Relaxed surfaces of HfZn3Ni12 (Im-3m)

Miller indices refer to the conventional cell with roughly a = 7.2 Å. A slab's termination, or an adsorbate's site, needn't be the most stable one. Unless it was free, the lattice is the bulk crystal's, which may come from another functional.

A (111) slab (5 Hf, 60 Ni and 15 Zn atoms, net moment 23.8 μB), relaxed in r2SCAN:
80
Lattice="10.1109 0 0 5.0555 8.7563 0 0 0 23.3343" pbc="T T F"
Hf 0 0 7.383
Zn 5.055 0.031 7.474
Ni 3.726 2.151 7.543
Ni 6.385 2.151 7.543
Zn 2.554 4.363 7.474
Zn 7.556 4.363 7.474
Ni 5.055 4.454 7.543
Ni 10.111 4.381 7.627
Ni 8.849 6.566 7.627
Ni 11.372 6.566 7.627
Ni 8.848 2.235 7.656
Ni 11.373 2.235 7.656
Ni 6.36 6.545 7.656
Ni 13.862 6.545 7.656
Ni 7.623 8.732 7.656
Ni 12.599 8.732 7.656
Ni 1.252 0.723 9.596
Ni 3.776 0.694 9.624
Ni 6.335 0.694 9.624
Ni 8.859 0.723 9.596
Ni 2.489 2.923 9.624
Hf 5.055 2.919 9.572
Ni 7.622 2.923 9.624
Ni 3.768 5.139 9.624
Ni 6.343 5.139 9.624
Ni 8.806 5.084 9.555
Ni 11.416 5.084 9.555
Ni 5.055 7.311 9.596
Ni 10.111 7.344 9.555
Zn 10.111 2.947 9.654
Zn 7.608 7.283 9.654
Zn 12.614 7.283 9.654
Ni 10.111 1.47 11.622
Ni 6.329 8.021 11.622
Ni 13.893 8.021 11.622
Ni 5.055 1.449 11.713
Zn 2.528 1.459 11.667
Zn 7.583 1.459 11.667
Ni 8.823 3.607 11.667
Ni 11.399 3.607 11.667
Ni 3.782 3.654 11.713
Ni 6.329 3.654 11.713
Zn 5.055 5.838 11.667
Ni 7.535 5.838 11.667
Hf 10.111 5.838 11.667
Ni 12.687 5.838 11.667
Ni 8.823 8.068 11.667
Ni 11.399 8.068 11.667
Ni 3.804 2.196 13.738
Ni 6.307 2.196 13.738
Ni 8.832 2.225 13.711
Ni 11.39 2.225 13.711
Ni 5.055 4.364 13.738
Zn 7.608 4.392 13.68
Zn 12.614 4.392 13.68
Ni 6.343 6.536 13.711
Ni 13.879 6.536 13.711
Zn 10.111 8.728 13.68
Ni 7.622 8.752 13.711
Ni 12.6 8.752 13.711
Hf 0 0 13.763
Ni 10.111 4.331 13.779
Ni 8.806 6.591 13.779
Ni 11.416 6.591 13.779
Ni 3.793 0.683 15.678
Ni 6.318 0.683 15.678
Ni 2.488 2.943 15.678
Ni 7.623 2.943 15.678
Ni 3.751 5.13 15.678
Ni 6.36 5.13 15.678
Ni 8.849 5.109 15.708
Ni 11.372 5.109 15.708
Ni 10.111 7.294 15.708
Ni 1.33 0.768 15.791
Ni 8.781 0.768 15.791
Ni 5.055 7.221 15.791
Zn 10.111 2.888 15.861
Zn 7.556 7.312 15.861
Zn 12.665 7.312 15.861
Hf 5.055 2.919 15.952

A (211) slab (4 Hf, 48 Ni and 12 Zn atoms, net moment 19.1 μB), relaxed in r2SCAN with the first 24 atoms held:
64
Lattice="6.1916 0 0 0 10.1109 0 0 0 25.9872" pbc="T T F"
Zn 0 0 11.162
Ni 0 2.479 11.162
Hf 0 5.055 11.162
Ni 0 7.631 11.162
Ni 2.064 1.288 11.85
Ni 2.103 3.767 11.906
Ni 2.103 6.343 11.906
Ni 2.064 8.823 11.85
Ni 4.167 0 12.594
Zn 4.128 2.528 12.622
Ni 4.088 5.055 12.65
Zn 4.128 7.583 12.622
Ni 6.152 1.288 13.338
Ni 6.152 8.823 13.338
Ni 0 3.767 13.393
Ni 0 6.343 13.393
Hf 2.064 0 14.081
Ni 2.064 2.576 14.081
Zn 2.064 5.055 14.081
Ni 2.064 7.535 14.081
Ni 4.167 1.288 14.825
Ni 4.128 3.767 14.769
Ni 4.128 6.343 14.769
Ni 4.167 8.823 14.825
Ni 1.993 1.313 7.678
Ni 2.183 3.838 7.697
Ni 2.183 6.273 7.697
Ni 1.993 8.798 7.678
Hf 4.153 0 8.105
Zn 4.29 5.055 8.194
Ni 4.096 2.574 8.349
Ni 4.096 7.537 8.349
Ni 0.026 3.728 8.888
Ni 0.026 6.383 8.888
Ni 6.181 1.254 9.016
Ni 6.181 8.857 9.016
Ni 2.045 0 9.71
Ni 2.131 5.055 9.705
Zn 2.026 2.545 9.761
Zn 2.026 7.565 9.761
Ni 4.118 1.253 10.43
Ni 4.102 3.77 10.44
Ni 4.102 6.341 10.44
Ni 4.118 8.858 10.43
Zn 0.033 2.497 15.488
Ni 6.177 5.055 15.529
Zn 0.033 7.613 15.488
Ni 6.127 0 15.563
Ni 2.074 3.775 16.22
Ni 2.074 6.336 16.22
Ni 2.108 1.299 16.302
Ni 2.108 8.811 16.302
Ni 4.182 2.477 16.95
Ni 4.182 7.634 16.95
Zn 4.121 0 17.096
Hf 4.102 5.055 17.172
Ni 0.033 1.268 17.635
Ni 0.042 3.679 17.602
Ni 0.042 6.432 17.602
Ni 0.033 8.843 17.635
Ni 1.931 0 18.29
Ni 1.799 5.055 18.279
Zn 2.138 2.57 18.394
Zn 2.138 7.541 18.394

A (100) slab (3 Hf, 36 Ni and 9 Zn atoms, net moment 13.7 μB), relaxed in r2SCAN with the first 16 atoms held:
48
Lattice="7.1495 0 0 0 7.1495 0 0 0 23.971" pbc="T T F"
Ni 1.821 0 11.143
Ni 5.328 0 11.143
Ni 0 1.821 11.143
Ni 3.575 1.753 11.075
Ni 1.753 3.575 11.075
Ni 5.396 3.575 11.075
Ni 0 5.328 11.143
Ni 3.575 5.396 11.075
Zn 0 0 12.896
Zn 3.575 0 12.896
Ni 1.753 1.753 12.896
Ni 5.396 1.753 12.896
Zn 0 3.575 12.896
Hf 3.575 3.575 12.896
Ni 1.753 5.396 12.896
Ni 5.396 5.396 12.896
Ni 1.887 0 7.546
Ni 5.263 0 7.546
Ni 0 1.887 7.546
Ni 0 5.263 7.546
Ni 3.575 1.837 7.63
Ni 1.837 3.575 7.63
Ni 5.313 3.575 7.63
Ni 3.575 5.313 7.63
Hf 0 0 9.285
Zn 3.575 0 9.325
Ni 1.821 1.821 9.29
Ni 5.328 1.821 9.29
Zn 0 3.575 9.325
Ni 1.821 5.328 9.29
Ni 5.328 5.328 9.29
Zn 3.575 3.575 9.416
Ni 1.785 0 14.688
Ni 5.364 0 14.688
Ni 3.575 1.729 14.683
Ni 0 1.785 14.688
Ni 1.729 3.575 14.683
Ni 5.421 3.575 14.683
Ni 0 5.364 14.688
Ni 3.575 5.421 14.683
Ni 1.812 1.812 16.302
Ni 5.337 1.812 16.302
Ni 1.812 5.337 16.302
Ni 5.337 5.337 16.302
Zn 3.575 3.575 16.396
Zn 3.575 0 16.531
Zn 0 3.575 16.531
Hf 0 0 16.582

A (110) slab (3 Hf, 36 Ni and 9 Zn atoms, net moment 13.4 μB), relaxed in r2SCAN with the first 16 atoms held:
48
Lattice="6.1916 0 0 -2.0639 5.8375 0 0 0 28.9749" pbc="T T F"
Zn 4.128 1.459 12.604
Ni 2.064 2.919 12.555
Zn 0 4.378 12.604
Ni 0 0 12.652
Ni 2.064 0.688 13.843
Ni -0.039 2.175 13.843
Ni 4.167 3.662 13.843
Ni 2.064 5.15 13.843
Zn 0 0 15.131
Ni 4.167 1.432 15.131
Hf 2.064 2.919 15.131
Ni -0.039 4.406 15.131
Ni 2.064 0.688 16.419
Ni -0.039 2.175 16.419
Ni 4.167 3.662 16.419
Ni 2.064 5.15 16.419
Ni 0 0 7.594
Zn 4.167 1.431 7.572
Zn -0.04 4.406 7.572
Ni 2.064 2.919 7.677
Ni 2.125 0.751 8.767
Ni -0.001 2.254 8.767
Ni 4.128 3.584 8.767
Ni 2.003 5.087 8.767
Hf 0 0 10.065
Ni 4.095 1.483 10.091
Zn 2.064 2.919 10.093
Ni 0.033 4.355 10.091
Ni 2.101 0.742 11.365
Ni -0.001 2.228 11.365
Ni 4.129 3.61 11.365
Ni 2.027 5.096 11.365
Ni 0 0 17.641
Zn 4.118 1.466 17.64
Zn 0.01 4.371 17.64
Ni 2.064 2.919 17.706
Ni 2.088 0.742 18.888
Ni 0.004 2.216 18.888
Ni 4.124 3.621 18.888
Ni 2.04 5.095 18.888
Ni 4.112 1.47 20.148
Ni 0.015 4.367 20.148
Zn 2.064 2.919 20.201
Hf 0 0 20.261
Ni 2.159 0.776 21.331
Ni 0.012 2.294 21.331
Ni 4.116 3.544 21.331
Ni 1.969 5.062 21.331
